Relaxed structures: Pt2Ga with Cu on 8 of 16 Pt sites

The cell and atoms relaxed within their starting symmetry. The learned potential PET-MAD chose the sites of any additives.

The crystal (Cu8Ga8Pt8), relaxed in r2SCAN:
{"group": "Pmma", "cell": {"a": 15.78, "b": 3.984, "c": 5.259}, "sites": [["Cu", "4i", 0.1697, 0, 0.4723], ["Cu", "4i", 0.1714, 0, 0.9675], ["Ga", "2c", 0, 0, 0.5], ["Ga", "2f", 0.25, 0.5, 0.7391], ["Ga", "4j", 0.0898, 0.5, 0.1808], ["Pt", "2a", 0, 0, 0], ["Pt", "2f", 0.25, 0.5, 0.2436], ["Pt", "4j", 0.0829, 0.5, 0.6769]]}
